Relaxed structures: Im-3m Li(110) on Pnma Ni2Ge(101)

8 cells of Li(110) on 2 of Ni2Ge(101), with [3-31] along [010]; the film is strained by +1.3% and −3.9% in the plane and +0.8% along its normal. The learned potential PET-MAD placed the film on the substrate, for up to three pairs of terminations. DFT then relaxed up to 6 Å on each side of the interface, with the rest of the substrate held and the rest of the film rigid, and the same atoms of each slab alone.

The interface (Ge24Li40Ni48), relaxed in r2SCAN+rVV10:
112
Lattice="7.5734 0 0 0 8.7691 0 0 0 35.84" pbc="T T F"
Ge 0.951 3.148 6.582
Ge 4.737 3.148 6.582
Ni 2.843 1.459 6.988
Ni 6.63 1.459 6.988
Ge 0.952 0.029 7.124
Ge 4.738 0.029 7.124
Ni 0.95 5.469 7.321
Ni 4.736 5.469 7.321
Ni 2.845 7.533 7.266
Ni 6.632 7.533 7.266
Ni 2.843 3.754 7.8
Ni 6.63 3.754 7.8
Ni 0.947 1.962 8.679
Ni 4.734 1.962 8.679
Ge 2.842 5.837 8.809
Ge 6.628 5.837 8.809
Ni 0.949 7.261 9.053
Ni 4.736 7.261 9.053
Ni 2.839 0.321 9.22
Ni 6.626 0.321 9.22
Ni 0.949 4.425 9.612
Ni 4.736 4.425 9.612
Ge 2.841 2.69 9.873
Ge 6.627 2.69 9.873
Ge 0.946 0.185 10.645
Ge 4.733 0.185 10.645
Ni 2.84 7.178 10.901
Ni 6.627 7.178 10.901
Ni 0.947 2.552 11.34
Ni 4.733 2.552 11.34
Ni 2.841 4.521 11.364
Ni 6.628 4.521 11.364
Ge 0.948 5.883 11.56
Ge 4.735 5.883 11.56
Ni 2.84 0.84 11.847
Ni 6.627 0.84 11.847
Ni 0.947 7.904 12.772
Ni 4.733 7.904 12.772
Ge 2.846 2.874 13.063
Ge 6.626 2.874 13.062
Ni 0.948 4.26 13.273
Ni 4.735 4.263 13.258
Ni 2.844 6.218 13.306
Ni 6.623 6.217 13.306
Ni 0.95 1.604 13.751
Ni 4.739 1.61 13.775
Ge 2.847 8.58 13.989
Ge 6.621 8.576 13.988
Ge 4.737 6.049 14.769
Ge 0.941 6.077 14.753
Ni 2.852 4.277 15.026
Ni 6.615 4.272 15.03
Ni 0.947 8.414 15.409
Ni 4.736 8.405 15.443
Ni 2.862 1.516 15.563
Ni 6.622 1.496 15.571
Ge 0.956 2.896 15.821
Ge 4.742 2.909 15.905
Ni 2.846 6.742 15.962
Ni 6.616 6.735 15.99
Ni 0.933 4.999 16.781
Ni 4.722 5.005 16.841
Ni 2.797 3.295 17.363
Ni 6.696 3.254 17.359
Ge 2.852 8.711 17.36
Ge 6.635 8.706 17.391
Ni 0.964 1.27 17.451
Ni 4.746 1.278 17.525
Ni 0.949 7.29 17.663
Ni 4.734 7.33 17.761
Ge 6.608 5.526 18.108
Ge 2.817 5.586 18.08
Li 4.821 3.367 19.028
Li 0.978 4.264 19.329
Li 7.106 1.688 19.433
Li 2.543 1.792 19.387
Li 2.347 7.603 19.734
Li 4.785 0.184 19.757
Li 4.628 5.894 19.833
Li 7.058 7.389 19.759
Li 6.628 5.008 21.833
Li 3.623 3.911 21.962
Li 5.589 1.836 22.115
Li 1.887 6.144 22.129
Li 2.861 0.653 22.237
Li 0.905 2.775 22.156
Li 0.051 8.491 22.238
Li 4.8 7.301 22.267
Li 5.258 0.124 24.584
Li 0.525 1.22 24.584
Li 3.365 2.316 24.584
Li 6.205 3.412 24.584
Li 1.471 4.508 24.584
Li 4.311 5.604 24.584
Li 7.151 6.7 24.584
Li 2.418 7.797 24.584
Li 2.889 0.678 27.013
Li 5.729 1.774 27.013
Li 0.996 2.87 27.013
Li 3.836 3.966 27.013
Li 6.676 5.062 27.013
Li 1.942 6.158 27.013
Li 4.783 7.254 27.013
Li 0.049 8.351 27.013
Li 5.241 0.139 29.386
Li 0.508 1.235 29.386
Li 3.348 2.331 29.386
Li 6.188 3.427 29.386
Li 1.454 4.524 29.386
Li 4.294 5.62 29.386
Li 7.134 6.716 29.386
Li 2.401 7.812 29.386

The strained slab of Im-3m Li(110) alone (Li40), relaxed in r2SCAN+rVV10:
40
Lattice="7.5734 0 0 0 8.7691 0 0 0 23.04" pbc="T T F"
Li 5.042 0.241 6.727
Li 0.308 1.341 6.732
Li 3.155 2.435 6.725
Li 5.989 3.534 6.718
Li 1.248 4.624 6.721
Li 4.092 5.712 6.749
Li 6.934 6.822 6.718
Li 2.203 7.916 6.713
Li 2.808 0.726 9.098
Li 5.657 1.83 9.095
Li 0.921 2.922 9.106
Li 3.752 4.005 9.11
Li 6.591 5.115 9.096
Li 1.865 6.208 9.096
Li 4.704 7.31 9.105
Li 7.543 8.398 9.102
Li 5.293 0.125 11.526
Li 0.559 1.221 11.526
Li 3.399 2.317 11.526
Li 6.239 3.414 11.526
Li 1.506 4.51 11.526
Li 4.346 5.606 11.526
Li 7.186 6.702 11.526
Li 2.453 7.798 11.526
Li 2.924 0.679 13.954
Li 5.764 1.775 13.954
Li 1.03 2.871 13.954
Li 3.87 3.967 13.954
Li 6.71 5.064 13.954
Li 1.977 6.16 13.954
Li 4.817 7.256 13.954
Li 0.084 8.352 13.954
Li 5.276 0.141 16.327
Li 0.542 1.237 16.327
Li 3.382 2.333 16.327
Li 6.222 3.429 16.327
Li 1.489 4.525 16.327
Li 4.329 5.621 16.327
Li 7.169 6.717 16.327
Li 2.436 7.814 16.327

The interface (Ge24Li40Ni48), relaxed in r2SCAN+rVV10:
112
Lattice="7.5734 0 0 0 8.7691 0 0 0 35.84" pbc="T T F"
Ge 2.842 5.886 6.741
Ge 6.629 5.886 6.741
Ni 0.95 1.813 6.791
Ni 4.736 1.813 6.791
Ni 2.844 0.198 7.11
Ni 6.63 0.198 7.11
Ni 0.948 7.082 7.17
Ni 4.735 7.082 7.17
Ge 2.843 2.943 7.308
Ge 6.63 2.943 7.308
Ni 0.949 4.497 7.344
Ni 4.736 4.497 7.344
Ge 0.948 0.239 8.498
Ge 4.735 0.239 8.498
Ni 2.842 7.241 8.916
Ni 6.629 7.241 8.916
Ni 2.842 4.509 9.131
Ni 6.629 4.509 9.131
Ni 0.948 2.635 9.155
Ni 4.735 2.635 9.155
Ge 0.949 5.871 9.364
Ge 4.736 5.871 9.364
Ni 2.842 0.86 9.757
Ni 6.628 0.86 9.757
Ni 0.947 7.891 10.618
Ni 4.734 7.891 10.618
Ge 2.84 2.902 10.832
Ge 6.627 2.902 10.832
Ni 0.947 4.252 11.095
Ni 4.734 4.252 11.095
Ni 2.839 6.161 11.17
Ni 6.626 6.161 11.17
Ni 0.947 1.564 11.542
Ni 4.733 1.564 11.542
Ge 2.84 8.575 11.817
Ge 6.627 8.575 11.817
Ge 0.947 6.023 12.621
Ge 4.733 6.023 12.621
Ni 2.841 4.264 12.852
Ni 6.627 4.265 12.852
Ni 0.947 8.355 13.247
Ni 4.733 8.355 13.248
Ni 2.841 1.6 13.325
Ni 6.628 1.599 13.325
Ge 0.948 3.002 13.564
Ge 4.735 3.002 13.564
Ni 2.84 6.635 13.911
Ni 6.627 6.637 13.91
Ni 0.947 5.037 14.789
Ni 4.735 5.037 14.79
Ge 2.84 8.704 15.002
Ge 6.627 8.705 15.005
Ni 0.947 1.319 15.177
Ni 4.735 1.319 15.178
Ni 2.841 3.361 15.205
Ni 6.628 3.359 15.203
Ni 0.947 7.439 15.666
Ni 4.732 7.437 15.667
Ge 2.841 5.706 16.111
Ge 6.628 5.709 16.111
Ge 0.949 3.041 16.823
Ge 4.733 3.042 16.823
Ni 2.84 1.446 16.854
Ni 6.629 1.449 16.861
Ni 0.95 5.672 17.543
Ni 4.733 5.663 17.543
Ni 2.842 7.621 17.471
Ni 6.626 7.625 17.466
Ge 0.948 0.213 17.648
Ge 4.734 0.221 17.643
Ni 2.841 3.95 17.686
Ni 6.628 3.952 17.676
Li 2.84 1.105 19.337
Li 6.631 1.085 19.362
Li 4.746 3.531 19.414
Li 0.931 3.553 19.395
Li 2.838 5.681 19.386
Li 6.637 5.7 19.355
Li 0.958 7.493 19.589
Li 4.733 7.466 19.555
Li 1.252 0.857 21.895
Li 4.434 1.47 21.901
Li 6.913 3.03 21.904
Li 2.578 3.704 21.873
Li 5.064 5.263 21.946
Li 0.624 5.859 22.015
Li 3.114 7.441 22.005
Li 6.353 8.104 21.954
Li 3.838 0.064 24.387
Li 6.678 1.16 24.387
Li 1.944 2.256 24.387
Li 4.784 3.352 24.387
Li 0.051 4.449 24.387
Li 2.891 5.545 24.387
Li 5.731 6.641 24.387
Li 0.998 7.737 24.387
Li 1.469 0.618 26.815
Li 4.309 1.714 26.815
Li 7.149 2.81 26.815
Li 2.415 3.906 26.815
Li 5.255 5.002 26.815
Li 0.522 6.099 26.815
Li 3.362 7.195 26.815
Li 6.202 8.291 26.815
Li 3.821 0.079 29.188
Li 6.661 1.175 29.188
Li 1.927 2.272 29.188
Li 4.767 3.368 29.188
Li 0.034 4.464 29.188
Li 2.874 5.56 29.188
Li 5.714 6.656 29.188
Li 0.981 7.752 29.188
